Relaxed structures from a DFT study of these cases:
- tetrakis(tert-butoxo)hafnium adsorbed on bare C54-TiSi2(001)
- the reaction Hf(OtBu)4 → Hf(OtBu)3* + OtBu* (Hf(OtBu)4 = tetrakis(tert-butoxo)hafnium) on bare C54-TiSi2(001)
- the reaction Hf(OtBu)4 → C16H35HfO4* + H* (by C-H scission; Hf(OtBu)4 = tetrakis(tert-butoxo)hafnium) on bare C54-TiSi2(001)

They can include metastable forms and reference structures, such as a clean host or a free molecule. Learned potentials proposed many of the starting structures, and made any amorphous part.

A slab (C16H36HfO4Si64Ti32), relaxed in r2SCAN+rVV10 with the first 48 atoms held:
153
Lattice="12.5473 0 0 -1.763 12.492 0 0 0 30" pbc="T T F"
Si 4.962 0.254 6
Ti 2.242 0.781 6
Si 12.07 1.307 6
Si 9.447 1.816 6
Ti 6.727 2.342 6
Si 4.008 2.869 6
Si 1.384 3.377 6
Ti 11.212 3.904 6
Si 8.493 4.43 6
Si 5.869 4.939 6
Ti 3.15 5.465 6
Si 0.43 5.992 6
Si 10.354 6.5 6
Ti 7.634 7.027 6
Si 4.915 7.553 6
Si 2.292 8.062 6
Ti -0.428 8.588 6
Si 9.4 9.115 6
Si 6.776 9.623 6
Ti 4.057 10.15 6
Si 1.338 10.676 6
Si -1.286 11.184 6
Ti 8.542 11.711 6
Si 5.822 12.238 6
Ti 0 0 8.127
Si 9.828 0.527 8.127
Si 7.204 1.035 8.127
Ti 4.485 1.562 8.127
Si 1.765 2.088 8.127
Si 11.689 2.596 8.127
Ti 8.97 3.123 8.127
Si 6.25 3.65 8.127
Si 3.627 4.158 8.127
Ti 0.907 4.684 8.127
Si 10.735 5.211 8.127
Si 8.112 5.719 8.127
Ti 5.392 6.246 8.127
Si 2.673 6.773 8.127
Si 0.049 7.281 8.127
Ti 9.877 7.808 8.127
Si 7.158 8.334 8.127
Si 4.534 8.842 8.127
Ti 1.814 9.369 8.127
Si -0.905 9.896 8.127
Si 9.019 10.404 8.127
Ti 6.299 10.93 8.127
Si 3.58 11.457 8.127
Si 0.956 11.965 8.127
Si 0.894 1.062 10.244
Si 9.904 4.16 10.249
Ti -0.88 6.238 10.237
Si 6.301 7.3 10.236
Si 0.891 8.301 10.247
Si 5.372 9.934 10.249
Ti 6.252 0.018 10.272
Si 3.53 0.583 10.32
Ti 10.761 1.559 10.3
Si 8.05 2.07 10.251
Ti 2.686 3.124 10.283
Si -0.027 3.679 10.3
Ti 7.197 4.688 10.325
Si 4.494 5.148 10.278
Si 1.856 5.681 10.27
Si 8.952 6.781 10.252
Ti 3.613 7.805 10.328
Si 10.819 8.817 10.317
Ti 8.082 9.369 10.292
Si 2.711 10.424 10.272
Ti 0.024 10.918 10.317
Si 9.874 11.421 10.28
Si 7.233 11.96 10.265
Si 5.415 2.594 10.352
Si 7.77 3.212 12.33
Si 6.661 6.212 12.327
Ti 5.808 8.632 12.347
Si 0.555 9.429 12.343
Si 4.953 11.155 12.342
Si -0.498 12.41 12.309
Si 11.241 0.104 12.367
Ti 8.581 0.782 12.424
Ti 0.35 2.318 12.438
Si 10.294 3.021 12.373
Si 2.082 4.43 12.389
Si -0.471 5.018 12.444
Ti 9.418 5.48 12.365
Si 4.072 6.313 12.354
Ti 1.387 6.986 12.392
Si 11.259 7.428 12.439
Si 8.631 7.953 12.353
Si 3.095 9.265 12.41
Si 7.532 10.755 12.362
Ti 2.226 11.727 12.405
Si 5.824 1.229 12.482
Si 3.167 1.873 12.483
Ti 5.037 3.899 12.599
Ti 10.351 10.105 12.601
O 10.439 10.049 14.393
H 6.233 12.486 14.413
H 0.734 2.862 14.545
O 5.166 3.776 14.669
H 0.659 1.065 14.839
Hf 4.532 1.811 14.814
H 7.428 5.272 14.78
H 5.253 6.521 14.91
H 8.298 1.62 15.162
C 8.217 0.546 15.345
C 0.565 2.056 15.288
H 4.692 10.898 15.366
H 10.763 7.744 15.647
H 0.13 9.341 15.613
H 9.167 0.173 15.729
H 12.103 2.177 15.684
H 7.634 3.744 15.659
C 7.158 4.726 15.689
H -0.145 11.083 15.742
C 5.649 4.585 15.803
H 3.875 5.816 15.767
C 4.959 5.939 15.783
C 10.597 9.895 15.782
O 5.893 0.917 15.883
O 2.904 1.949 15.876
H 9.109 8.334 15.872
H 1.905 4.365 15.998
C -0.473 10.107 16.108
H 9.99 11.941 16.115
C 10.151 8.486 16.164
H 8.673 10.76 16.202
C 7.059 0.25 16.31
C 1.625 2.258 16.379
C 5.012 11.243 16.352
H 7.549 5.28 16.546
C 9.718 10.942 16.461
H 5.902 10.682 16.648
H 5.233 6.5 16.679
C 1.585 3.721 16.822
C 5.301 3.87 17.103
H 0.569 4.005 17.105
H 4.212 11.036 17.066
H 1.359 0.293 17.241
H 5.773 2.89 17.159
H 4.224 3.747 17.198
H 10.243 8.332 17.242
H -0.295 10.054 17.184
H 9.826 10.903 17.548
C 1.341 1.334 17.561
C 7.431 0.761 17.702
H 7.701 1.819 17.665
H 2.235 3.891 17.681
H 5.654 4.466 17.947
H 0.365 1.548 18.004
H 8.281 0.205 18.102
H 2.11 1.473 18.323
H 6.583 0.641 18.379
